Relaxed structures: Pm-3m NiAl(111) on Ama2 Sr2GeSe4(100)

11 cells of NiAl(111) on 4 of Sr2GeSe4(100), with [2-31] along [010]; the film is strained by +3.7% and −2.6% in the plane and +0.1% along its normal. The learned potential PET-MAD placed the film on the substrate, for up to three pairs of terminations. DFT then relaxed up to 6 Å on each side of the interface, with the rest of the substrate held and the rest of the film rigid, and the same atoms of each slab alone.

The interface (77 Al, 16 Ge, 77 Ni, 64 Se and 32 Sr atoms), relaxed in r2SCAN+rVV10:
266
Lattice="-8.6325 6.0814 0 -8.5684 -12.1628 0 0 0 44.8" pbc="T T F"
Sr -17.082 -6.142 6.577
Sr -12.797 -0.061 6.577
Se -7.111 -5.312 6.815
Se -2.827 0.769 6.815
Se -14.054 -5.633 6.893
Se -9.77 0.449 6.893
Se -10.71 -4.579 8.37
Se -6.426 1.502 8.37
Se -11.054 -7.908 8.595
Ge -13.03 -4.392 8.63
Se -6.77 -1.826 8.595
Ge -8.746 1.689 8.63
Ge -10.717 -10.21 8.745
Ge -6.433 -4.129 8.745
Se -13.426 -2.031 8.709
Se -9.142 4.05 8.709
Se -8.343 -10.431 8.822
Se -4.059 -4.35 8.822
Sr -7.931 -7.473 8.879
Sr -3.647 -1.392 8.879
Sr -14.079 -7.893 9.104
Sr -9.794 -1.811 9.104
Se -13.739 -5.263 10.719
Se -7.335 -5.116 10.719
Se -9.455 0.818 10.719
Se -3.051 0.965 10.719
Sr -10.711 -5.968 11.19
Sr -6.426 0.113 11.19
Sr -12.919 -0.017 11.268
Sr -8.635 6.064 11.268
Se -8.92 -8.667 11.894
Se -11.094 -2.586 11.894
Se -4.636 -2.586 11.894
Se -6.81 3.495 11.894
Sr -11.002 -9.951 13.842
Ge -14.675 -7.524 13.842
Ge -8.217 -7.524 13.842
Se -12.347 -7.08 13.842
Se -5.889 -7.08 13.842
Se -15.742 -5.398 13.842
Se -9.284 -5.398 13.842
Sr -13.177 -3.87 13.842
Sr -6.718 -3.869 13.842
Ge -10.391 -1.443 13.842
Ge -3.933 -1.443 13.842
Se -8.063 -0.999 13.842
Se -1.604 -0.999 13.842
Se -11.458 0.684 13.842
Se -5 0.684 13.842
Sr -8.893 2.212 13.842
Se -8.92 -8.667 15.79
Se -11.094 -2.586 15.79
Se -4.636 -2.586 15.79
Se -6.81 3.495 15.79
Sr -8.567 -12.161 16.416
Sr -10.741 -6.08 16.416
Sr -4.283 -6.08 16.416
Sr -6.457 0.002 16.416
Se -13.791 -5.236 17.041
Se -7.333 -5.236 17.041
Se -9.507 0.846 17.041
Se -3.049 0.846 17.041
Se -8.415 -10.559 18.989
Ge -10.777 -10.27 18.989
Se -11.143 -7.928 18.989
Sr -14.299 -7.629 18.989
Sr -7.84 -7.629 18.989
Se -10.59 -4.478 18.989
Se -4.131 -4.478 18.989
Ge -12.951 -4.189 18.989
Ge -6.493 -4.189 18.989
Se -13.317 -1.847 18.989
Se -6.859 -1.847 18.989
Sr -10.014 -1.548 18.989
Sr -3.556 -1.548 18.989
Se -6.306 1.604 18.989
Ge -8.667 1.893 18.989
Se -9.033 4.235 18.989
Se -13.791 -5.236 20.938
Se -7.333 -5.236 20.938
Se -9.507 0.846 20.938
Se -3.049 0.846 20.938
Sr -10.981 -6.405 21.601
Sr -6.401 0.253 21.633
Sr -4.299 -5.839 21.704
Sr -8.402 -11.734 21.772
Se -7.21 3.723 22.121
Se -4.172 -2.596 22.202
Se -8.599 -8.677 22.825
Se -12.491 -2.424 23.06
Se -8.777 -1.15 23.388
Sr -7.057 -3.615 23.535
Sr -9.701 2.48 23.527
Se -12.431 -7.975 23.822
Se -9.782 -4.875 23.821
Se -4.923 0.694 24.201
Ge -3.877 -1.4 24.325
Ge -6.205 4.115 24.262
Ge -8.598 -6.788 24.523
Ge -10.976 -1.262 24.473
Sr -10.826 -10.268 24.964
Se -1.597 -1.077 25.129
Sr -14.848 -2.814 25.235
Se -11.597 0.87 25.281
Se -15.246 -5.971 25.419
Se -6.449 -5.945 25.357
Se -7.523 2.552 25.628
Sr -12.167 -5.542 25.654
Se -5.166 -2.728 25.771
Sr -7.238 -0.47 25.872
Se -9.679 -7.925 26.429
Se -10.924 -2.751 26.368
Ni -1.418 -1.092 27.599
Ni -14.587 -6.576 27.668
Ni -6.67 -5.572 27.686
Ni -11.401 1.044 27.66
Ni -8.341 -9.424 27.772
Ni -12.797 -2.805 27.796
Ni -9.188 -2.236 27.842
Ni -5.168 -1.753 27.834
Ni -7.497 1.768 27.827
Ni -10.571 -6.366 27.924
Ni -3.709 2.097 27.902
Al -13.19 -0.446 28.333
Al -7.847 4.087 28.268
Al -10.134 -10.988 28.388
Al -12.525 -7.716 28.391
Al -14.756 -4.282 28.353
Al -7.008 -3.263 28.398
Al -3.043 -2.715 28.372
Al -9.318 0.157 28.402
Al -8.374 -7.099 28.487
Al -5.46 0.594 28.458
Al -10.8 -4.019 28.574
Ni -6.307 -8.069 29.175
Ni -16.634 -5.758 29.164
Ni -12.689 -5.35 29.174
Ni -4.861 -4.189 29.236
Ni -7.295 -0.899 29.179
Ni -3.375 -0.335 29.245
Ni -9.569 2.514 29.226
Ni -10.382 -8.658 29.328
Ni -8.721 -4.81 29.312
Ni -11.126 -1.418 29.307
Ni -5.744 3.014 29.266
Al -14.547 -6.811 30.035
Al -1.224 -1.242 30.005
Al -11.384 0.941 30.044
Al -8.214 -9.571 30.094
Al -6.613 -5.729 30.077
Al -12.918 -3.001 30.124
Al -5.152 -1.868 30.13
Al -7.51 1.446 30.13
Al -10.591 -6.317 30.199
Al -9.024 -2.446 30.151
Al -3.616 2.003 30.166
Ni -10.052 -11.081 30.9
Ni -12.445 -7.802 30.913
Ni -8.455 -7.247 30.928
Ni -14.755 -4.486 30.893
Ni -6.927 -3.412 30.939
Ni -3.01 -2.794 30.9
Ni -13.175 -0.614 30.89
Ni -9.309 -0.083 30.912
Ni -5.411 0.479 30.949
Ni -7.776 3.827 30.874
Ni -10.836 -3.942 30.979
Al -10.305 -8.731 31.746
Al -6.36 -8.191 31.703
Al -16.583 -5.958 31.683
Al -12.675 -5.429 31.712
Al -4.813 -4.316 31.715
Al -11.104 -1.558 31.744
Al -7.207 -1.013 31.713
Al -3.282 -0.435 31.716
Al -9.561 2.323 31.708
Al -5.674 2.876 31.727
Al -8.728 -4.886 31.753
Ni -8.192 -9.674 32.54
Ni -14.49 -6.922 32.519
Ni -6.626 -5.83 32.537
Ni -5.094 -1.945 32.549
Ni -1.173 -1.388 32.501
Ni -11.359 0.807 32.52
Ni -10.573 -6.367 32.592
Ni -12.911 -3.06 32.562
Ni -9 -2.5 32.572
Ni -7.463 1.358 32.557
Ni -3.545 1.931 32.586
Al -12.364 -7.874 33.376
Al -8.452 -7.322 33.376
Al -14.725 -4.557 33.376
Al -10.812 -4.005 33.376
Al -6.9 -3.452 33.376
Al -2.988 -2.899 33.376
Al -13.172 -0.687 33.376
Al -9.26 -0.135 33.376
Al -5.348 0.418 33.376
Al -1.436 0.971 33.376
Al -7.708 3.735 33.376
Ni -10.255 -8.833 34.216
Ni -6.343 -8.28 34.216
Ni -16.527 -6.068 34.216
Ni -12.615 -5.516 34.216
Ni -8.703 -4.963 34.216
Ni -4.791 -4.41 34.216
Ni -11.063 -1.646 34.216
Ni -7.151 -1.093 34.216
Ni -3.239 -0.54 34.216
Ni -9.511 2.224 34.216
Ni -5.599 2.777 34.216
Al -8.147 -9.79 35.027
Al -14.419 -7.025 35.027
Al -10.507 -6.473 35.027
Al -6.595 -5.92 35.027
Al -12.867 -3.155 35.027
Al -8.955 -2.603 35.027
Al -5.043 -2.05 35.027
Al -1.131 -1.497 35.027
Al -11.315 0.715 35.027
Al -7.403 1.267 35.027
Al -3.491 1.82 35.027
Ni -12.303 -7.995 35.817
Ni -8.391 -7.442 35.817
Ni -14.663 -4.677 35.817
Ni -10.751 -4.125 35.817
Ni -6.839 -3.572 35.817
Ni -2.927 -3.019 35.817
Ni -13.111 -0.807 35.817
Ni -9.199 -0.255 35.817
Ni -5.287 0.298 35.817
Ni -1.375 0.851 35.817
Ni -7.647 3.615 35.817
Al -10.206 -8.925 36.761
Al -6.294 -8.372 36.761
Al -16.478 -6.161 36.761
Al -12.566 -5.608 36.761
Al -8.654 -5.055 36.761
Al -4.742 -4.502 36.761
Al -11.014 -1.738 36.761
Al -7.102 -1.185 36.761
Al -3.19 -0.632 36.761
Al -9.462 2.132 36.761
Al -5.55 2.685 36.761
Ni -8.104 -9.863 37.441
Ni -14.376 -7.099 37.441
Ni -10.464 -6.546 37.441
Ni -6.552 -5.993 37.441
Ni -12.824 -3.229 37.441
Ni -8.912 -2.676 37.441
Ni -5 -2.123 37.441
Ni -11.272 0.641 37.441
Ni -7.36 1.194 37.441
Ni -3.448 1.747 37.441
Ni -9.72 4.511 37.441
Al -12.286 -8.024 38.245
Al -8.374 -7.472 38.245
Al -14.646 -4.707 38.245
Al -10.734 -4.154 38.245
Al -6.822 -3.602 38.245
Al -2.91 -3.049 38.245
Al -13.094 -0.837 38.245
Al -9.182 -0.285 38.245
Al -5.27 0.268 38.245
Al -1.358 0.821 38.245
Al -7.63 3.585 38.245

The strained slab of Pm-3m NiAl(111) alone (77 Al and 77 Ni atoms), relaxed in r2SCAN+rVV10:
154
Lattice="-8.6325 6.0814 0 -8.5684 -12.1628 0 0 0 24" pbc="T T F"
Ni -8.282 -9.477 6.814
Ni -14.554 -6.713 6.814
Ni -10.642 -6.16 6.814
Ni -6.73 -5.607 6.814
Ni -13.002 -2.844 6.814
Ni -9.09 -2.29 6.814
Ni -5.177 -1.737 6.814
Ni -1.266 -1.185 6.815
Ni -11.45 1.026 6.814
Ni -7.538 1.579 6.814
Ni -3.626 2.133 6.814
Al -10.075 -11.006 7.317
Al -12.435 -7.688 7.317
Al -8.523 -7.136 7.317
Al -14.795 -4.372 7.317
Al -10.883 -3.819 7.317
Al -6.97 -3.266 7.317
Al -3.058 -2.713 7.318
Al -13.243 -0.502 7.317
Al -9.331 0.051 7.317
Al -5.419 0.604 7.317
Al -7.779 3.921 7.317
Ni -10.341 -8.627 8.138
Ni -6.429 -8.074 8.138
Ni -16.614 -5.863 8.138
Ni -12.701 -5.31 8.138
Ni -8.789 -4.756 8.138
Ni -4.877 -4.204 8.138
Ni -11.149 -1.44 8.138
Ni -7.237 -0.887 8.138
Ni -3.325 -0.334 8.138
Ni -9.597 2.43 8.138
Ni -5.685 2.983 8.138
Al -8.229 -9.617 9.07
Al -14.501 -6.853 9.07
Al -10.589 -6.3 9.07
Al -6.677 -5.747 9.07
Al -12.949 -2.983 9.07
Al -9.037 -2.43 9.07
Al -5.125 -1.877 9.07
Al -1.213 -1.325 9.07
Al -11.397 0.887 9.07
Al -7.485 1.44 9.07
Al -3.573 1.993 9.07
Ni -12.397 -7.816 9.849
Ni -8.485 -7.264 9.849
Ni -14.758 -4.499 9.849
Ni -10.845 -3.946 9.849
Ni -6.933 -3.393 9.849
Ni -3.021 -2.841 9.849
Ni -13.206 -0.629 9.849
Ni -9.293 -0.076 9.849
Ni -5.381 0.477 9.849
Ni -1.469 1.029 9.849
Ni -7.741 3.794 9.849
Al -10.295 -8.752 10.651
Al -6.383 -8.199 10.651
Al -16.567 -5.988 10.651
Al -12.655 -5.435 10.651
Al -8.743 -4.882 10.651
Al -4.83 -4.33 10.651
Al -11.103 -1.565 10.651
Al -7.19 -1.012 10.651
Al -3.278 -0.46 10.651
Al -9.551 2.305 10.651
Al -5.638 2.858 10.651
Ni -8.188 -9.703 11.495
Ni -14.46 -6.939 11.495
Ni -10.548 -6.386 11.495
Ni -6.636 -5.833 11.495
Ni -12.908 -3.069 11.495
Ni -8.996 -2.516 11.495
Ni -5.084 -1.964 11.495
Ni -1.172 -1.41 11.495
Ni -11.356 0.801 11.495
Ni -7.444 1.354 11.495
Ni -3.532 1.906 11.495
Al -12.354 -7.889 12.308
Al -8.442 -7.336 12.308
Al -14.714 -4.572 12.308
Al -10.802 -4.019 12.308
Al -6.89 -3.466 12.308
Al -2.977 -2.914 12.308
Al -13.162 -0.702 12.308
Al -9.25 -0.149 12.308
Al -5.338 0.403 12.308
Al -1.425 0.956 12.308
Al -7.698 3.721 12.308
Ni -10.244 -8.848 13.148
Ni -6.332 -8.295 13.148
Ni -16.517 -6.083 13.148
Ni -12.604 -5.53 13.148
Ni -8.692 -4.978 13.148
Ni -4.78 -4.425 13.148
Ni -11.053 -1.66 13.148
Ni -7.14 -1.108 13.148
Ni -3.228 -0.555 13.148
Ni -9.5 2.209 13.148
Ni -5.588 2.762 13.148
Al -8.136 -9.804 13.96
Al -14.409 -7.04 13.96
Al -10.497 -6.487 13.96
Al -6.584 -5.934 13.96
Al -12.857 -3.17 13.96
Al -8.944 -2.617 13.96
Al -5.032 -2.064 13.96
Al -1.12 -1.512 13.96
Al -11.305 0.7 13.96
Al -7.393 1.253 13.96
Al -3.48 1.806 13.96
Ni -12.293 -8.009 14.749
Ni -8.38 -7.456 14.749
Ni -14.653 -4.692 14.749
Ni -10.741 -4.139 14.749
Ni -6.828 -3.586 14.749
Ni -2.916 -3.034 14.749
Ni -13.101 -0.822 14.749
Ni -9.188 -0.269 14.749
Ni -5.276 0.283 14.749
Ni -1.364 0.836 14.749
Ni -7.636 3.601 14.749
Al -10.195 -8.94 15.694
Al -6.283 -8.387 15.694
Al -16.468 -6.175 15.694
Al -12.556 -5.622 15.694
Al -8.643 -5.07 15.694
Al -4.731 -4.517 15.694
Al -11.003 -1.752 15.694
Al -7.091 -1.2 15.694
Al -3.179 -0.647 15.694
Al -9.451 2.117 15.694
Al -5.539 2.67 15.694
Ni -8.093 -9.878 16.373
Ni -14.366 -7.113 16.373
Ni -10.454 -6.561 16.373
Ni -6.541 -6.008 16.373
Ni -12.814 -3.243 16.373
Ni -8.901 -2.691 16.373
Ni -4.989 -2.138 16.373
Ni -11.262 0.627 16.373
Ni -7.349 1.179 16.373
Ni -3.437 1.732 16.373
Ni -9.71 4.497 16.373
Al -12.276 -8.039 17.178
Al -8.363 -7.486 17.178
Al -14.636 -4.722 17.178
Al -10.724 -4.169 17.178
Al -6.811 -3.616 17.178
Al -2.899 -3.064 17.178
Al -13.084 -0.852 17.178
Al -9.171 -0.299 17.178
Al -5.259 0.253 17.178
Al -1.347 0.806 17.178
Al -7.619 3.571 17.178

The interface (77 Al, 16 Ge, 77 Ni, 64 Se and 32 Sr atoms), relaxed in r2SCAN+rVV10:
266
Lattice="-8.6325 6.0814 0 -8.5684 -12.1628 0 0 0 44.8" pbc="T T F"
Sr -17.082 -6.142 6.581
Sr -12.797 -0.061 6.581
Se -7.111 -5.312 6.82
Se -2.827 0.769 6.82
Se -14.054 -5.633 6.897
Se -9.77 0.449 6.897
Se -10.71 -4.579 8.375
Se -6.426 1.502 8.375
Se -11.054 -7.908 8.6
Ge -13.03 -4.392 8.634
Se -6.77 -1.826 8.6
Ge -8.746 1.689 8.634
Ge -10.717 -10.21 8.749
Ge -6.433 -4.129 8.749
Se -13.426 -2.031 8.714
Se -9.142 4.05 8.714
Se -8.343 -10.431 8.827
Se -4.059 -4.35 8.827
Sr -7.931 -7.473 8.883
Sr -3.647 -1.392 8.883
Sr -14.079 -7.893 9.108
Sr -9.794 -1.811 9.108
Se -13.739 -5.263 10.723
Se -7.335 -5.116 10.723
Se -9.455 0.818 10.723
Se -3.051 0.965 10.723
Sr -10.711 -5.968 11.194
Sr -6.426 0.113 11.194
Sr -12.919 -0.017 11.273
Sr -8.635 6.064 11.273
Se -8.92 -8.667 11.899
Se -11.094 -2.586 11.899
Se -4.636 -2.586 11.899
Se -6.81 3.495 11.899
Sr -11.002 -9.951 13.847
Ge -14.675 -7.524 13.847
Ge -8.217 -7.524 13.847
Se -12.347 -7.08 13.847
Se -5.889 -7.08 13.847
Se -15.742 -5.398 13.847
Se -9.284 -5.398 13.847
Sr -13.177 -3.87 13.847
Sr -6.718 -3.869 13.847
Ge -10.391 -1.443 13.847
Ge -3.933 -1.443 13.847
Se -8.063 -0.999 13.847
Se -1.604 -0.999 13.847
Se -11.458 0.684 13.847
Se -5 0.684 13.847
Sr -8.893 2.212 13.847
Se -8.92 -8.667 15.795
Se -11.094 -2.586 15.795
Se -4.636 -2.586 15.795
Se -6.81 3.495 15.795
Sr -8.567 -12.161 16.421
Sr -10.741 -6.08 16.421
Sr -4.283 -6.08 16.421
Sr -6.457 0.002 16.421
Se -13.791 -5.236 17.046
Se -7.333 -5.236 17.046
Se -9.507 0.846 17.046
Se -3.049 0.846 17.046
Se -8.415 -10.559 18.994
Ge -10.777 -10.27 18.994
Se -11.143 -7.928 18.994
Sr -14.299 -7.629 18.994
Sr -7.84 -7.629 18.994
Se -10.59 -4.478 18.994
Se -4.131 -4.478 18.994
Ge -12.951 -4.189 18.994
Ge -6.493 -4.189 18.994
Se -13.317 -1.847 18.994
Se -6.859 -1.847 18.994
Sr -10.014 -1.548 18.994
Sr -3.556 -1.548 18.994
Se -6.306 1.604 18.994
Ge -8.667 1.893 18.994
Se -9.033 4.235 18.994
Se -13.791 -5.236 20.942
Se -7.333 -5.236 20.942
Se -9.507 0.846 20.942
Se -3.049 0.846 20.942
Sr -10.741 -5.863 21.626
Sr -6.482 -0.099 21.55
Sr -12.875 -0.048 21.576
Sr -8.567 -11.885 21.794
Se -8.609 -8.589 22.114
Se -4.28 -2.594 22.061
Se -11.251 -2.6 22.5
Se -7.347 3.792 22.888
Sr -10.202 2.906 23.408
Sr -11.23 -9.591 23.735
Sr -13.8 -3.873 23.725
Se -8.791 -5.086 23.788
Se -7.923 -1.515 23.819
Ge -7.909 -7.255 23.966
Se -12.646 -6.854 24.04
Se -5.269 1.217 23.969
Sr -6.112 -3.81 24.22
Ge -4.17 -0.937 24.205
Se -1.863 -0.286 24.271
Se -5.606 -6.952 24.352
Ge -10.117 -2.137 24.703
Ge -14.932 -7.579 25.021
Se -10.846 0.287 25.226
Se -16.035 -5.367 25.3
Sr -7.745 0.846 25.629
Se -9.031 -8.379 25.739
Sr -10.544 -5.75 25.948
Se -9.239 3.338 26.538
Se -12.773 -4.01 26.593
Se -4.728 -2.354 26.639
Al -10.618 0.306 27.73
Al -6.909 3.501 27.696
Al -16.428 -5.113 27.782
Al -9.372 -3.201 27.845
Al -2.485 -1.641 27.842
Al -8.585 -7.348 27.933
Al -12.945 -6.275 27.947
Al -3.355 2.086 27.927
Al -5.661 -4.568 27.983
Al -13.636 -2.207 27.955
Al -6.35 -0.715 28.017
Ni -11.186 -7.817 28.726
Ni -8.035 -5.056 28.676
Ni -8.752 -1.086 28.712
Ni -5.704 1.583 28.691
Ni -9.677 2.515 28.72
Ni -11.813 -3.949 28.78
Ni -1.759 0.45 28.796
Ni -7.171 -8.978 28.939
Ni -15.034 -6.709 28.947
Ni -12.771 -0.129 28.854
Ni -4.859 -2.341 29.003
Al -9.523 -9.505 29.39
Al -10.298 -5.65 29.427
Al -7.935 1.045 29.45
Al -8.772 4.873 29.447
Al -13.412 -8.42 29.53
Al -6.431 -6.711 29.517
Al -3.27 -4.016 29.508
Al -7.197 -2.861 29.532
Al -11.091 -1.75 29.454
Al -4.053 -0.058 29.513
Al -14.206 -4.504 29.571
Ni -7.936 -11.145 30.325
Ni -8.708 -7.292 30.347
Ni -9.535 -3.43 30.298
Ni -2.463 -1.777 30.281
Ni -10.271 0.447 30.259
Ni -7.18 3.234 30.257
Ni -12.634 -6.175 30.361
Ni -5.574 -4.525 30.42
Ni -13.414 -2.293 30.371
Ni -6.355 -0.643 30.406
Ni -3.224 2.126 30.383
Al -9.457 2.662 31.144
Al -10.992 -7.831 31.16
Al -7.902 -5.054 31.156
Al -11.784 -3.968 31.174
Al -8.67 -1.203 31.162
Al -12.558 -0.09 31.221
Al -1.634 0.453 31.183
Al -5.55 1.583 31.164
Al -7.071 -8.935 31.262
Al -14.913 -6.722 31.265
Al -4.723 -2.302 31.283
Ni -9.37 -9.489 31.955
Ni -13.272 -8.387 32.006
Ni -6.245 -6.693 31.993
Ni -10.171 -5.64 31.97
Ni -14.059 -4.496 32.043
Ni -3.098 -3.968 32.01
Ni -7.035 -2.855 32.028
Ni -10.954 -1.748 31.967
Ni -3.922 -0.064 32.013
Ni -7.819 1.023 31.974
Ni -8.656 4.881 31.955
Al -8.577 -7.279 32.835
Al -12.483 -6.178 32.839
Al -16.421 -5.07 32.832
Al -9.374 -3.412 32.809
Al -13.28 -2.292 32.843
Al -2.323 -1.751 32.816
Al -10.152 0.454 32.808
Al -3.114 2.125 32.844
Al -7.053 3.225 32.809
Al -5.444 -4.517 32.858
Al -6.25 -0.637 32.851
Ni -6.972 -8.94 33.651
Ni -10.89 -7.835 33.651
Ni -14.808 -6.729 33.651
Ni -7.769 -5.071 33.651
Ni -11.687 -3.965 33.651
Ni -4.647 -2.306 33.651
Ni -8.565 -1.201 33.651
Ni -12.483 -0.095 33.651
Ni -1.526 0.458 33.651
Ni -5.444 1.564 33.651
Ni -9.362 2.669 33.651
Al -9.28 -9.498 34.5
Al -13.198 -8.393 34.5
Al -6.158 -6.734 34.5
Al -10.076 -5.628 34.5
Al -13.994 -4.522 34.5
Al -3.037 -3.97 34.5
Al -6.955 -2.864 34.5
Al -10.873 -1.758 34.5
Al -3.833 -0.1 34.5
Al -7.751 1.006 34.5
Al -8.547 4.876 34.5
Ni -8.471 -7.291 35.29
Ni -12.389 -6.186 35.29
Ni -16.307 -5.08 35.29
Ni -5.349 -4.527 35.29
Ni -9.267 -3.421 35.29
Ni -13.185 -2.316 35.29
Ni -2.228 -1.763 35.29
Ni -6.146 -0.657 35.29
Ni -10.064 0.448 35.29
Ni -3.024 2.107 35.29
Ni -6.942 3.213 35.29
Al -6.871 -8.953 36.084
Al -10.789 -7.847 36.084
Al -14.707 -6.742 36.084
Al -7.668 -5.083 36.084
Al -11.586 -3.977 36.084
Al -4.546 -2.319 36.084
Al -8.464 -1.213 36.084
Al -12.382 -0.107 36.084
Al -1.425 0.445 36.084
Al -5.343 1.551 36.084
Al -9.261 2.657 36.084
Ni -9.163 -9.514 36.992
Ni -13.081 -8.408 36.992
Ni -6.042 -6.75 36.992
Ni -9.96 -5.644 36.992
Ni -13.878 -4.538 36.992
Ni -2.92 -3.986 36.992
Ni -6.838 -2.88 36.992
Ni -10.756 -1.774 36.992
Ni -3.716 -0.116 36.992
Ni -7.634 0.99 36.992
Ni -8.431 4.86 36.992
Al -11.495 -10.065 37.829
Al -8.374 -7.301 37.829
Al -12.292 -6.195 37.829
Al -16.21 -5.09 37.829
Al -5.252 -4.537 37.829
Al -9.17 -3.431 37.829
Al -13.088 -2.325 37.829
Al -2.131 -1.772 37.829
Al -6.049 -0.667 37.829
Al -9.967 0.439 37.829
Al -6.845 3.203 37.829
Ni -6.749 -8.971 38.336
Ni -10.667 -7.866 38.336
Ni -14.585 -6.76 38.336
Ni -7.545 -5.101 38.336
Ni -11.463 -3.996 38.336
Ni -4.424 -2.337 38.336
Ni -8.342 -1.231 38.336
Ni -12.26 -0.126 38.336
Ni -1.302 0.427 38.336
Ni -5.22 1.533 38.336
Ni -9.138 2.638 38.336

The strained slab of Pm-3m NiAl(111) alone (77 Al and 77 Ni atoms), relaxed in r2SCAN+rVV10:
154
Lattice="-8.6325 6.0814 0 -8.5684 -12.1628 0 0 0 24" pbc="T T F"
Al -7.958 -11.164 6.794
Al -8.755 -7.294 6.794
Al -12.673 -6.188 6.794
Al -5.633 -4.529 6.794
Al -9.551 -3.424 6.794
Al -13.469 -2.318 6.794
Al -2.512 -1.765 6.794
Al -6.43 -0.659 6.794
Al -10.348 0.446 6.794
Al -3.308 2.105 6.794
Al -7.226 3.211 6.794
Ni -7.198 -8.958 7.636
Ni -11.116 -7.852 7.636
Ni -15.034 -6.746 7.636
Ni -7.994 -5.088 7.636
Ni -11.912 -3.982 7.636
Ni -4.873 -2.323 7.636
Ni -8.79 -1.218 7.636
Ni -12.709 -0.112 7.636
Ni -1.751 0.441 7.636
Ni -5.669 1.547 7.636
Ni -9.587 2.652 7.636
Al -9.505 -9.505 8.294
Al -13.423 -8.4 8.294
Al -6.384 -6.741 8.294
Al -10.302 -5.636 8.294
Al -14.22 -4.53 8.294
Al -3.262 -3.977 8.294
Al -7.18 -2.871 8.294
Al -11.098 -1.766 8.294
Al -4.058 -0.107 8.294
Al -7.976 0.999 8.294
Al -8.773 4.869 8.294
Ni -7.904 -11.157 9.224
Ni -8.7 -7.287 9.224
Ni -12.618 -6.182 9.224
Ni -5.579 -4.523 9.224
Ni -9.497 -3.417 9.224
Ni -13.415 -2.312 9.224
Ni -2.457 -1.759 9.224
Ni -6.375 -0.653 9.224
Ni -10.293 0.453 9.224
Ni -3.254 2.111 9.224
Ni -7.172 3.217 9.224
Al -7.073 -8.946 10.031
Al -10.991 -7.84 10.031
Al -14.909 -6.734 10.031
Al -7.87 -5.076 10.031
Al -11.788 -3.97 10.031
Al -4.748 -2.312 10.031
Al -8.666 -1.206 10.031
Al -12.584 -0.1 10.031
Al -1.626 0.453 10.031
Al -5.545 1.558 10.031
Al -9.462 2.664 10.031
Ni -9.366 -9.493 10.835
Ni -13.284 -8.387 10.835
Ni -6.245 -6.729 10.835
Ni -10.163 -5.623 10.835
Ni -14.08 -4.517 10.836
Ni -3.123 -3.964 10.835
Ni -7.041 -2.859 10.835
Ni -10.959 -1.753 10.835
Ni -3.919 -0.095 10.835
Ni -7.837 1.011 10.835
Ni -8.634 4.881 10.835
Al -8.57 -7.288 11.683
Al -12.488 -6.183 11.683
Al -16.406 -5.077 11.683
Al -5.448 -4.524 11.683
Al -9.367 -3.418 11.683
Al -13.284 -2.313 11.683
Al -2.327 -1.76 11.683
Al -6.245 -0.654 11.683
Al -10.163 0.451 11.683
Al -3.123 2.11 11.683
Al -7.041 3.216 11.683
Ni -6.969 -8.951 12.494
Ni -10.887 -7.845 12.494
Ni -14.805 -6.74 12.494
Ni -7.765 -5.081 12.494
Ni -11.683 -3.976 12.494
Ni -4.644 -2.317 12.494
Ni -8.562 -1.211 12.494
Ni -12.48 -0.106 12.494
Ni -1.522 0.447 12.494
Ni -5.44 1.553 12.494
Ni -9.358 2.659 12.494
Al -9.276 -9.509 13.344
Al -13.194 -8.403 13.344
Al -6.154 -6.745 13.344
Al -10.073 -5.639 13.344
Al -13.991 -4.533 13.344
Al -3.033 -3.98 13.344
Al -6.951 -2.875 13.344
Al -10.869 -1.769 13.344
Al -3.829 -0.111 13.344
Al -7.747 0.995 13.344
Al -8.544 4.865 13.344
Ni -8.467 -7.302 14.133
Ni -12.385 -6.197 14.133
Ni -16.303 -5.091 14.133
Ni -5.346 -4.538 14.133
Ni -9.264 -3.432 14.133
Ni -13.182 -2.327 14.133
Ni -2.224 -1.774 14.133
Ni -6.142 -0.668 14.133
Ni -10.06 0.438 14.133
Ni -3.021 2.096 14.133
Ni -6.939 3.202 14.133
Al -6.868 -8.964 14.927
Al -10.786 -7.858 14.927
Al -14.704 -6.753 14.927
Al -7.664 -5.094 14.927
Al -11.582 -3.988 14.927
Al -4.543 -2.33 14.927
Al -8.461 -1.224 14.927
Al -12.379 -0.118 14.927
Al -1.421 0.435 14.927
Al -5.339 1.54 14.927
Al -9.257 2.646 14.927
Ni -9.16 -9.525 15.836
Ni -13.078 -8.419 15.836
Ni -6.038 -6.761 15.836
Ni -9.956 -5.655 15.836
Ni -13.874 -4.549 15.836
Ni -2.916 -3.996 15.836
Ni -6.834 -2.891 15.836
Ni -10.752 -1.785 15.836
Ni -3.713 -0.126 15.836
Ni -7.631 0.979 15.836
Ni -8.427 4.849 15.836
Al -11.492 -10.076 16.673
Al -8.37 -7.312 16.673
Al -12.288 -6.206 16.673
Al -16.206 -5.1 16.673
Al -5.248 -4.548 16.673
Al -9.167 -3.442 16.673
Al -13.085 -2.336 16.673
Al -2.127 -1.783 16.673
Al -6.045 -0.677 16.673
Al -9.963 0.428 16.673
Al -6.841 3.192 16.673
Ni -6.745 -8.982 17.179
Ni -10.663 -7.877 17.179
Ni -14.581 -6.771 17.179
Ni -7.542 -5.112 17.179
Ni -11.46 -4.006 17.179
Ni -4.42 -2.348 17.179
Ni -8.338 -1.242 17.179
Ni -12.256 -0.137 17.179
Ni -1.298 0.416 17.179
Ni -5.216 1.522 17.179
Ni -9.134 2.628 17.179
